Relaxed structures from a DFT study of an adlayer of atomic F on Ru(0001)

They can include metastable forms and reference structures, such as a clean host or a free molecule. Learned potentials proposed many of the starting structures, and made any amorphous part.

A slab (F24Ru64), relaxed in rev-vdW-DF2 with the first 32 atoms held:
88
Lattice="10.8425 0 0 -5.4212 9.3898 0 0 0 22.5" pbc="T T F"
Ru 0 1.565 6
Ru 2.711 1.565 6
Ru 5.421 1.565 6
Ru 8.132 1.565 6
Ru -1.355 3.912 6
Ru 1.355 3.912 6
Ru 4.066 3.912 6
Ru 6.777 3.912 6
Ru -2.711 6.26 6
Ru 0 6.26 6
Ru 2.711 6.26 6
Ru 5.421 6.26 6
Ru -4.066 8.607 6
Ru -1.355 8.607 6
Ru 1.355 8.607 6
Ru 4.066 8.607 6
Ru 1.355 0.783 8.138
Ru 4.066 0.783 8.138
Ru 6.777 0.783 8.138
Ru 9.487 0.783 8.138
Ru 0 3.13 8.138
Ru 2.711 3.13 8.138
Ru 5.421 3.13 8.138
Ru 8.132 3.13 8.138
Ru -1.355 5.477 8.138
Ru 1.355 5.477 8.138
Ru 4.066 5.477 8.138
Ru 6.777 5.477 8.138
Ru -2.711 7.825 8.138
Ru 0 7.825 8.138
Ru 2.711 7.825 8.138
Ru 5.421 7.825 8.138
Ru -1.408 3.881 10.191
Ru 1.364 3.875 10.243
Ru 4.118 3.942 10.215
Ru 6.825 3.963 10.245
Ru 1.343 8.585 10.239
Ru 4.04 8.591 10.247
Ru -4.048 8.667 10.187
Ru -0.029 1.534 10.255
Ru 2.745 1.579 10.267
Ru 5.42 1.563 10.293
Ru 8.095 1.576 10.277
Ru -0.03 6.225 10.274
Ru 2.683 6.237 10.307
Ru -2.715 6.26 10.287
Ru 5.425 6.303 10.26
Ru -1.334 8.622 10.295
Ru -0.203 3.094 12.249
Ru 3.037 3.238 12.33
Ru 5.619 3.411 12.315
Ru -2.859 7.994 12.342
Ru 5.586 8.086 12.297
Ru 9.205 0.612 12.404
Ru 6.797 0.65 12.37
Ru 1.508 0.757 12.426
Ru -1.377 5.181 12.413
Ru 1.111 5.182 12.351
Ru 0.229 7.61 12.429
Ru 3.907 0.835 12.537
Ru 4.179 5.359 12.463
Ru 6.647 5.78 12.463
Ru 2.58 7.891 12.452
Ru 8.167 2.862 12.795
F -1.518 6.929 13.239
F 1.445 2.632 13.332
F 4.244 7.151 13.316
F -0.131 1.259 13.409
F 5.462 1.802 13.406
F 2.48 5.972 13.432
F 7.816 4.679 13.666
F -0.617 8.861 13.681
F -1.087 3.029 14.073
F 6.777 0.359 14.235
F 3.347 3.316 14.183
F 5.806 3.784 14.166
F 1.018 4.565 14.166
F 0.519 7.025 14.23
F -2.966 8.059 14.241
F 5.618 8.454 14.169
F 8.997 0.47 14.29
F 1.655 0.688 14.34
F -1.043 5.196 14.336
F 6.405 6.248 14.265
F 3.672 1.124 14.414
F 4.311 5.272 14.378
F 2.525 7.957 14.351
F 7.586 2.445 14.511

A slab (F24Ru64), relaxed in rev-vdW-DF2 with the first 32 atoms held:
88
Lattice="10.8425 0 0 -5.4212 9.3898 0 0 0 22.5" pbc="T T F"
Ru 0 1.565 6
Ru 2.711 1.565 6
Ru 5.421 1.565 6
Ru 8.132 1.565 6
Ru -1.355 3.912 6
Ru 1.355 3.912 6
Ru 4.066 3.912 6
Ru 6.777 3.912 6
Ru -2.711 6.26 6
Ru 0 6.26 6
Ru 2.711 6.26 6
Ru 5.421 6.26 6
Ru -4.066 8.607 6
Ru -1.355 8.607 6
Ru 1.355 8.607 6
Ru 4.066 8.607 6
Ru 1.355 0.783 8.138
Ru 4.066 0.783 8.138
Ru 6.777 0.783 8.138
Ru 9.487 0.783 8.138
Ru 0 3.13 8.138
Ru 2.711 3.13 8.138
Ru 5.421 3.13 8.138
Ru 8.132 3.13 8.138
Ru -1.355 5.477 8.138
Ru 1.355 5.477 8.138
Ru 4.066 5.477 8.138
Ru 6.777 5.477 8.138
Ru -2.711 7.825 8.138
Ru 0 7.825 8.138
Ru 2.711 7.825 8.138
Ru 5.421 7.825 8.138
Ru 8.104 1.52 10.209
Ru 2.722 1.59 10.244
Ru -1.398 3.904 10.244
Ru 1.333 3.868 10.245
Ru 4.101 3.941 10.208
Ru 6.791 3.961 10.234
Ru -0.026 6.218 10.242
Ru 1.352 8.563 10.237
Ru 4.061 8.584 10.244
Ru -4.017 8.664 10.228
Ru -0.031 1.567 10.302
Ru 5.425 1.584 10.28
Ru 2.694 6.234 10.289
Ru -2.711 6.306 10.314
Ru 5.433 6.297 10.267
Ru -1.337 8.617 10.296
Ru 8.017 2.824 12.325
Ru 3.009 3.179 12.328
Ru 5.545 3.437 12.329
Ru 1.158 5.185 12.345
Ru 5.638 8.115 12.333
Ru 6.763 0.564 12.367
Ru 9.224 0.636 12.357
Ru 4.006 0.839 12.401
Ru 0.218 7.547 12.375
Ru 2.658 7.889 12.424
Ru 1.518 0.891 12.459
Ru -0.376 3.206 12.472
Ru 4.12 5.332 12.453
Ru -1.249 5.462 12.453
Ru 6.602 5.68 12.453
Ru -2.763 8.217 12.562
F 5.509 1.8 13.348
F -0.158 1.358 13.423
F 1.362 2.849 13.366
F 2.5 6.089 13.379
F -2.635 6.499 13.419
F 4.38 7.071 13.358
F 7.966 4.44 13.476
F -1.077 8.144 13.654
F 7.718 2.361 14.137
F 6.501 0.12 14.191
F 8.924 0.569 14.23
F 3.409 3.045 14.166
F 5.855 3.738 14.18
F 1.11 4.757 14.227
F 0.672 7.115 14.182
F 5.587 8.598 14.172
F 3.914 0.785 14.3
F 1.763 0.99 14.349
F -0.84 3.277 14.31
F -0.97 5.545 14.333
F 6.254 6.065 14.282
F 2.693 8.029 14.326
F 4.147 5.097 14.354
F -3.093 8.308 14.456
